Relaxed structures: amorphous Sn63Ga14W14Hf9 oxide

A learned potential made each cell by melting and quenching, and DFT then relaxed it at 0 K.

A cell of the glass, with its volume free (Ga4Hf3O67Sn20W5), relaxed in r2SCAN+rVV10:
99
Lattice="10.7782 0 0 0 10.7782 0 0 0 10.7782" pbc="T T T"
Sn 3.499 7.263 0.05
O 6.031 1.703 0.083
O 0.321 7.467 0.128
O 8.259 7.06 0.273
O 9.913 10.004 0.268
W 10.302 5.936 0.54
O 2.861 0.933 0.643
Hf 1.867 2.752 0.652
Sn 5.4 3.513 0.67
O 0.211 1.621 0.821
O 2.876 9.03 0.8
O 0.752 4.687 0.875
O 5.422 7.479 0.895
O 7.414 9.599 1.273
O 8.596 1.262 1.478
O 5.031 10.413 1.729
Sn 6.694 0.761 1.815
O 2.892 6.339 1.798
O 5.097 4.965 1.971
O 9.659 6.016 2.249
Sn 10.089 10.77 2.177
O 2.887 3.445 2.339
O 6.224 2.643 2.411
Sn 6.01 8.669 2.37
Sn 3.081 10.077 2.542
O 1.126 10.363 2.822
W 3.579 5.188 3.048
O 9.719 8.925 3.142
O 7.472 5.427 3.641
O 4.465 8.879 3.603
O 7.197 0.003 3.74
O 8.961 2.943 3.85
Hf 9.041 7.114 3.783
O 7.096 7.907 3.822
O 3.528 0.762 3.853
O 10.006 0.613 4.141
O 1.133 2.437 4.118
Ga 3.021 2.548 4.123
Sn 7.039 3.512 4.05
O 2.109 5.284 4.161
O 4.563 6.364 4.213
O 4.401 3.794 4.339
O 2.164 8.827 4.325
Hf 0.3 9.419 4.73
O 10.759 7.277 4.836
W 10.333 2.491 4.994
O 6.352 1.966 5.211
Sn 6.435 6.386 5.162
Sn 3.664 7.966 5.294
O 10.523 4.274 5.369
W 7.805 0.2 5.473
O 1.395 0.241 5.743
Ga 3.289 0.339 5.658
O 8.987 9.661 5.671
O 6.54 4.501 5.844
Sn 1.086 5.816 5.818
O 8.285 6.869 5.83
O 8.766 1.616 6.084
O 3.47 2.097 6.085
Sn 5.169 3.125 6.427
O 5.423 7.622 6.407
O 2.544 6.951 6.539
O 3.875 9.643 6.504
O 0.282 2.11 6.845
O 6.623 10.426 6.754
O 0.58 9.177 6.997
O 1.558 4.467 7.317
O 8.979 4.391 7.419
O 4.379 4.51 7.53
O 0.026 6.476 7.453
W 0.915 0.176 7.615
Sn 8.837 6.462 7.685
Sn 5.361 9.089 7.853
O 6.418 2.623 8.103
Sn 10.671 3.65 8.215
O 2.394 0.862 8.364
O 7.114 5.785 8.403
O 10.227 0.499 8.566
Ga 7.641 3.914 8.738
Sn 0.725 7.857 8.721
Sn 2.976 4.679 8.83
O 9.417 8.153 8.753
O 4.911 0.055 8.872
Ga 6.36 1.11 9.136
O 6.678 8.31 9.188
O 3.892 8.564 9.22
O 1.407 9.664 9.206
O 9.119 2.825 9.397
O 1.38 3.313 9.532
O 2.106 6.457 9.473
O 7.843 0.112 9.568
O 9.775 5.325 9.679
O 4.573 5.838 9.908
Sn 3.191 10.383 9.966
Sn 6.496 6.427 10.226
Sn 9.455 1.144 10.347
Sn 8.314 8.976 10.29
O 3.64 3.473 10.467
O 6.925 4.409 10.533

A cell of the glass, with its volume free (Ga4Hf3O66Sn21W4), relaxed in r2SCAN+rVV10:
98
Lattice="10.8892 0 0 0 10.8892 0 0 0 10.8892" pbc="T T T"
O 0.07 3.062 0.005
O 5.882 3.829 0.049
W 0.384 6.394 0.051
W 0.164 1.041 0.3
O 0.598 10.198 0.316
O 4.832 1.245 0.561
O 8.381 3.179 0.571
O 5.745 8.556 0.647
Sn 4.109 4.627 0.731
O 2.028 4.564 0.752
Sn 6.731 2.075 0.871
O 3.194 9.656 0.896
O 1.664 7.261 1.026
O 7.126 6.168 1.306
O 9.596 0.911 1.43
Sn 8.669 4.979 1.372
O 1.445 1.532 1.526
Hf 8.58 10.045 1.637
Sn 4.868 10.374 1.568
O 6.831 0.22 1.803
O 10.406 5.999 1.814
O 4.611 6.289 1.847
Sn 1.536 9.11 1.815
Ga 1.908 3.243 2.11
W 6.047 7.355 2.274
O 3.761 3.395 2.427
O 10.414 9.018 2.362
O 6.512 3.149 2.617
O 7.771 8.333 2.576
O 5.1 8.855 3.031
O 4.307 0.467 3.323
O 0.565 3.553 3.286
O 8.904 4.43 3.264
O 2.183 9.331 3.648
Sn 4.994 2.298 3.665
Sn 10.79 5.434 3.775
O 1.749 6.158 3.896
O 6.22 6.593 3.932
Sn 9.395 8.519 4.041
O 8.656 10.372 4.002
Ga 7.99 3.077 4.137
O 6.956 1.586 4.482
O 9.578 6.725 4.622
Hf 3.863 9.674 4.628
O 9.557 2.139 4.767
O 2.501 2.786 5.019
Sn 0.564 2.73 5.21
O 4.408 5.1 5.26
O 7.165 4.425 5.425
O 4.128 7.842 5.493
O 4.951 2.318 5.638
Sn 2.734 6.484 5.553
Sn 9.475 0.303 5.662
O 10.802 4.573 5.681
W 6.166 5.857 5.681
O 10.363 9.354 5.65
O 5.622 10.127 5.748
Ga 6.35 0.967 6.113
O 7.294 7.284 6.189
O 0.381 1.073 6.39
O 3.057 10.463 6.37
Sn 3.635 3.479 6.566
O 1.166 7.227 6.639
O 8.081 0.775 7.007
O 2.407 5.038 6.997
Ga 10.846 8.586 7.313
Sn 0.348 5.534 7.428
O 5.617 5.782 7.403
Sn 4.668 9.87 7.586
Sn 1.831 0.42 7.839
O 5.605 0.77 7.797
O 2.481 2.416 7.843
O 9.807 6.93 7.754
Sn 7.972 7.742 8.019
O 9.052 9.39 7.952
O 4.985 3.369 8.163
O 10.83 3.714 8.239
O 0.91 9.691 8.331
O 3.983 8.202 8.416
O 7.857 4.015 8.487
O 6.48 9.201 8.623
O 3.542 0.076 9.016
Sn 8.039 10.873 8.988
Sn 6.138 4.747 9.093
Sn 4.699 1.698 9.388
O 1.185 5.611 9.422
O 7.017 6.677 9.417
O 9.544 1.279 9.621
O 1.208 1.362 9.589
Sn 9.313 3.327 9.584
Hf 1.622 3.413 9.6
O 6.823 1.421 9.84
Sn 5.277 7.742 9.783
O 4.56 5.85 10.018
O 3.468 3.095 10.275
O 10.505 7.768 10.309
O 9.617 5.266 10.485
O 8.333 9.804 10.652

A cell of the glass, with its volume free (Ga6Hf3O67Sn20W4), relaxed in r2SCAN+rVV10:
100
Lattice="10.8395 0 0 0 10.8395 0 0 0 10.8395" pbc="T T T"
W 8.671 6.186 0.1
O 2.375 3.429 0.312
O 8.876 4.345 0.345
O 5 7.924 0.447
W 1.957 10.428 0.386
O 7.976 8.103 0.545
O 0.319 9.48 0.529
O 0.691 1.153 0.604
Sn 9.657 1.585 0.962
O 3.623 5.581 0.992
O 6.935 5.878 1.093
Sn 3.121 7.536 1.197
Hf 6.881 3.804 1.477
O 8.757 10.609 1.453
O 9.676 6.58 1.598
Sn 9.641 8.704 1.702
O 2.975 9.477 1.71
O 2.774 0.786 1.827
O 1.321 7.063 1.827
Sn 1.76 2.503 1.896
Sn 6.421 7.693 1.861
O 8.078 2.167 1.986
O 5.585 1.978 2.053
Sn 6.929 0.483 2.152
O 10.649 2.924 2.236
O 5.835 9.65 2.374
O 5.582 4.379 3.013
O 8.176 4.603 3.006
O 8.082 8.326 3.261
O 2.862 3.123 3.392
O 10.768 8.913 3.351
O 3.252 7.97 3.479
Sn 10.033 4.449 3.574
O 1.114 4.871 3.565
Hf 3.101 10.132 3.665
Sn 4.758 2.627 3.801
Sn 1.232 7.158 3.805
O 5.752 7.354 3.813
O 1.357 0.312 3.9
O 6.958 0.238 4.118
O 9.447 0.486 4.281
O 10.168 6.434 4.313
Ga 6.378 9.258 4.277
Ga 6.87 4.62 4.352
O 4.161 0.873 4.589
W 10.838 10.309 4.826
O 6.606 2.826 4.886
O 9.414 3.185 5.055
Sn 8.691 7.498 5.126
Sn 2.226 4.24 5.183
O 2.549 6.284 5.177
O 1.69 9 5.171
O 4.62 9.424 5.154
O 4.253 3.865 5.333
Sn 7.968 1.469 5.4
Hf 4.255 7.339 5.374
O 7.578 5.801 5.492
O 1.389 2.522 5.854
O 7.125 8.644 5.888
O 9.948 8.91 5.866
O 0.448 4.954 6.339
O 0.166 0.273 6.407
Sn 4.659 0.22 6.597
O 5.182 5.978 6.643
O 6.677 0.427 6.683
Sn 10.455 3.205 6.821
O 2.701 10.724 6.984
Ga 1.919 9.027 7.121
O 8.954 1.723 7.152
O 8.831 6.989 7.177
O 3.567 8.113 7.223
Ga 2.158 1.619 7.341
Sn 4.655 3.975 7.346
O 2.742 4.542 7.261
O 4.025 2.011 7.352
Sn 7.038 6.106 7.521
O 6.669 3.981 7.607
O 0.929 7.468 7.556
Ga 6.944 9.518 7.633
Ga 1.394 5.717 7.753
O 9.473 4.201 8.219
Sn 10.002 8.227 8.164
O 0.627 2.024 8.318
O 5.208 10.043 8.344
Sn 10.061 0.516 8.391
O 6.38 7.829 8.424
O 8.658 9.799 8.375
O 0.462 9.75 8.531
Sn 4.465 8.247 9.127
Sn 7.975 3.477 9.198
O 3.843 6.36 9.337
O 4.316 3.822 9.37
O 7.572 5.622 9.412
O 1.43 5.303 9.555
O 9.802 7.078 9.809
O 2.627 0.391 9.853
O 9.097 1.627 9.867
W 3.098 4.861 10.212
O 2.711 8.692 10.266
O 6.645 3.013 10.519

A cell of the glass, with its volume free (Ga4Hf3O67Sn20W5), relaxed in r2SCAN+rVV10:
99
Lattice="10.8703 0 0 0 10.8703 0 0 0 10.8703" pbc="T T T"
O 8.078 9.79 -0.001
O 5.436 1.485 0.191
Sn 2.718 8.568 0.225
O 2.066 5.396 0.503
W 5.325 6.588 0.497
O 9.623 2.117 0.631
O 0.841 7.855 0.565
Sn 6.228 10.489 0.621
Hf 9.83 8.89 0.815
O 9.386 7.013 1.217
O 2.801 1.328 1.391
W 7.947 2.928 1.47
O 3.92 7.306 1.48
Sn 0.462 1.538 1.598
O 0.181 10.387 1.633
O 0.085 5.169 1.828
O 6.578 6.503 1.767
O 7.564 0.93 1.948
Sn 4.546 2.258 1.895
O 3.558 3.95 2.017
O 6.255 3.253 2.078
O 2.797 9.483 2.088
W 1.942 4.734 2.191
O 5.823 9.332 2.193
O 8.582 9.133 2.468
O 8.734 3.901 2.656
O 1.129 3.063 2.829
Ga 9.988 6.42 2.889
O 10.002 1.433 3.207
Ga 4.179 8.696 3.153
O 0.383 7.75 3.325
Sn 7.035 7.919 3.26
Sn 1.176 9.61 3.274
O 2.352 5.784 3.578
Sn 8.6 10.828 3.589
O 4.479 1.752 3.778
O 8.342 6.495 3.903
O 1.725 0.576 4.08
O 5.283 7.556 4.108
O 2.546 8.495 4.429
O 10.697 5.548 4.51
O 10.376 9.99 4.458
Sn 0.307 2.137 4.679
O 7.525 9.34 4.722
O 4.498 10.097 4.784
O 7.531 1.078 4.956
Sn 1.318 6.862 5.025
Hf 3.496 1.085 5.265
Sn 8.865 5.113 5.29
O 9.634 3.267 5.356
O 2.031 2.55 5.606
O 7.226 3.979 5.875
Sn 6.323 10.332 5.917
Ga 3.559 8.928 6.059
O 10.378 1.109 6.269
O 0.307 8.029 6.323
Sn 0.329 10.12 6.298
Sn 8.389 2.094 6.549
O 1.58 4.997 6.544
O 2.332 10.385 6.513
O 2.767 7.31 6.551
O 4.993 0.737 6.747
O 4.094 3.296 6.659
O 9.143 6.111 6.916
O 5.288 8.826 7.027
O 7.669 0.248 7.335
W 2.293 3.569 7.319
Sn 5.787 4.308 7.252
O 4.75 6.034 7.503
O 9.732 9.617 7.482
O 0.993 2.563 8.034
Hf 9.954 7.549 7.973
O 6.534 2.698 8.14
O 7.812 8.421 8.092
O 9.063 3.181 8.151
Sn 6.136 7.358 8.212
Sn 2.76 6.438 8.319
O 6.999 5.471 8.409
Sn 5.396 1.234 8.686
O 2.878 4.488 8.787
O 3.508 1.687 8.898
O 0.862 6.74 8.863
W 8.445 10.093 8.941
O 9.39 0.714 9.209
Ga 8.569 4.765 9.226
O 6.54 10.635 9.392
Sn 10.408 2.43 9.505
O 9.26 6.448 9.584
O 9.856 8.934 9.669
O 3.693 7.359 9.773
O 1.797 9.883 9.892
O 10.454 4.32 9.956
O 6.192 7.695 10.177
Sn 2.806 0.605 10.39
O 1.069 1.714 10.553
O 5.095 5.008 10.739
O 7.842 3.859 10.793
Sn 0.078 6.066 10.778
O 4.294 10.024 10.76

A cell of the glass, with its volume free (Ga4Hf3O69Sn21W5), relaxed in r2SCAN+rVV10:
102
Lattice="10.8689 0 0 0 10.8689 0 0 0 10.8689" pbc="T T T"
O 7.391 10.672 0.18
O 5.209 2.035 0.357
W 4.752 4.02 0.517
O 8.78 4.666 0.529
O 3.259 8.207 0.475
O 10.105 9.615 0.55
O 1.919 10.49 0.469
Ga 9.786 3.07 0.557
O 10.31 1.232 0.827
Hf 3.313 1.135 0.915
Sn 7.037 1.674 0.968
O 4.226 5.668 1.045
Sn 2.422 6.476 0.978
O 0.44 3.962 1.091
O 5.711 8.665 1.065
O 7.67 6.778 1.259
O 0.653 7.361 1.401
O 3.33 3.226 1.477
O 6.241 4.017 1.589
Sn 0.437 10.69 1.827
O 8.442 2.696 2.042
Ga 4.114 8.868 2.137
Sn 7.955 4.966 2.338
O 1.698 1.348 2.36
O 4.008 10.732 2.36
Sn 6.972 8.185 2.553
Sn 1.221 3.32 2.711
O 6.582 1.069 2.822
O 1.77 5.433 2.813
O 9.901 5.763 2.836
O 3.094 7.476 2.928
W 0.222 7.009 3.14
O 8.286 9.496 3.054
O 0.327 9.132 3.224
O 7.051 6.448 3.62
O 10.297 3.099 3.69
O 5.459 9.005 3.652
Sn 8.152 2.025 3.947
O 9.846 0.636 3.984
Hf 5.177 0.186 4.135
O 7.374 3.973 4.058
O 4.41 4.465 4.346
Sn 3.113 6.095 4.474
O 9.702 7.577 4.473
Sn 9.59 9.606 4.521
O 3.955 1.575 4.664
O 1.718 3.147 4.674
O 1.15 6.701 4.796
Sn 6.137 5.356 4.985
O 6.773 1.101 5.174
O 3.084 9.564 5.225
O 4.77 6.903 5.337
Sn 0.005 2.23 5.387
O 0.961 0.44 5.804
O 8.864 2.27 5.833
Sn 3.393 3.095 5.761
O 9.519 5.067 5.776
Sn 10.487 6.683 6.226
O 0.239 8.774 6.241
O 2.776 5.032 6.283
O 8.572 9.871 6.255
O 5.164 10.477 6.294
W 1.764 9.802 6.403
Hf 4.644 8.537 6.665
O 6.87 4.97 6.776
O 6.6 8.098 6.857
O 4.923 2.771 7.041
O 2.695 7.895 6.984
Sn 6.292 1.141 7.091
Sn 8.74 3.84 7.145
O 10.731 3 7.25
O 2.275 2.365 7.387
O 9.111 7.461 7.469
W 8.024 8.856 7.677
O 0.652 5.958 7.768
O 2.457 10.432 7.939
O 7.207 2.692 8.043
O 4.578 6.034 8.08
Sn 2.627 6.171 8.054
Sn 5.615 4.294 8.261
O 6.946 10.487 8.38
O 8.977 5.021 8.74
O 4.558 8.763 8.738
W 1.081 2.225 8.756
O 10.859 0.797 8.891
O 9.374 9.551 8.959
O 1.307 8.355 9.253
Ga 10.827 5.402 9.436
O 7.284 8.003 9.441
O 0.151 3.54 9.621
O 4.164 3.812 9.665
Sn 2.84 9.455 9.788
O 6.331 4.937 10.029
O 1.886 5.744 9.999
O 2.248 1.872 10.078
Ga 10.578 8.478 10.06
Sn 5.972 9.494 10.098
Sn 9.269 0.262 10.219
Sn 7.964 6.131 10.205
O 9.904 6.814 10.218
O 8.411 2.114 10.328
O 4.325 10.7 10.396

A cell of the glass, with its volume free (Ga6Hf3O69Sn21W4), relaxed in r2SCAN+rVV10:
103
Lattice="10.9986 0 0 0 10.9986 0 0 0 10.9986" pbc="T T T"
O 7.768 5.136 0.097
Sn 7.347 1.117 0.217
O 3.638 3.866 0.422
O 3.83 1.035 0.485
O 8.99 2.245 0.488
O 2.747 6.845 0.543
Sn 8.803 6.96 0.467
O 10.639 8.08 0.565
O 6.335 10.472 0.704
O 6.149 2.679 0.823
O 5.465 5.849 0.809
O 10.85 0.174 0.909
Sn 0.743 6.437 1.181
Sn 0.839 9.557 1.461
Sn 4.515 10.364 1.473
O 0.247 2.734 1.699
Sn 6.703 4.402 1.74
Sn 3.734 5.511 1.698
O 9.898 5.745 1.684
O 7.968 8.273 1.885
O 1.808 4.845 2.058
O 8.114 0.521 2.171
O 2.711 10.046 2.394
Sn 9.347 2.054 2.543
O 1.459 7.89 2.557
Ga 8.636 9.849 2.633
O 8.259 3.692 2.771
O 4.916 4.262 2.864
O 5 8.773 2.891
O 10.443 9.656 2.991
O 5.078 0.633 3.066
O 7.235 5.966 3.056
W 1.26 3.433 3.263
Sn 6.669 7.807 3.55
O 3.838 6.488 3.606
O 1.714 1.726 3.716
Sn 3.128 8.471 3.767
O 10.764 3.983 3.937
Hf 9.113 5.394 3.906
O 10.491 6.766 3.975
O 9.831 1.397 4.296
O 7.959 9.205 4.268
O 2.33 4.214 4.484
Sn 10.811 8.538 4.62
O 7.041 1.822 4.654
W 5.438 1.118 4.756
Sn 4.257 4.628 4.767
O 4.379 2.6 4.945
O 3.355 10.364 5.037
Ga 1.862 0.517 5.112
O 1.693 7.952 5.175
O 8.829 3.899 5.353
O 0.455 10.363 5.395
O 8.37 6.379 5.495
O 5.89 10.423 5.461
O 6.167 7.822 5.552
Sn 8.79 2.008 5.909
O 5.834 5.053 5.874
O 9.672 8.763 6.274
Hf 7.486 9.309 6.371
O 8.476 0.1 6.528
O 3.468 5.627 6.494
Sn 7.758 4.906 6.694
O 3.79 8.203 6.663
O 2.228 1.11 6.789
Ga 10.333 10.761 6.84
O 5.072 1.184 6.885
Sn 2.066 6.991 6.903
Sn 5.172 6.755 6.988
Sn 4.242 10.261 6.96
O 10.492 1.655 7.058
O 7.43 2.899 7.26
O 0.132 6.475 7.315
Ga 1.204 2.239 7.755
O 1.143 4.095 7.849
O 5.908 9.499 7.886
O 9.294 4.732 7.966
O 6.839 6.12 8.007
Ga 5.912 2.333 8.094
Sn 10.022 7.994 8.174
O 8.169 8.727 8.239
O 10.989 9.801 8.336
O 3.198 10.023 8.617
O 1.813 7.608 8.75
W 10.834 4.908 8.897
O 4.62 6.811 9.035
O 3.349 2.387 9.1
Ga 1.529 10.442 9.201
O 5.54 3.847 9.323
O 1.025 1.22 9.39
O 9.713 6.621 9.572
O 5.865 1.324 9.668
O 10.435 3.338 9.698
Hf 6.702 9.43 9.792
Sn 6.194 5.758 9.898
Sn 3.258 8.094 9.964
O 8.154 10.775 9.978
O 0.776 5.442 10.385
O 7.172 7.588 10.412
W 4.367 2.493 10.512
O 4.72 9.06 10.814
O 1.902 9.51 10.758
Sn 10.868 1.833 10.89
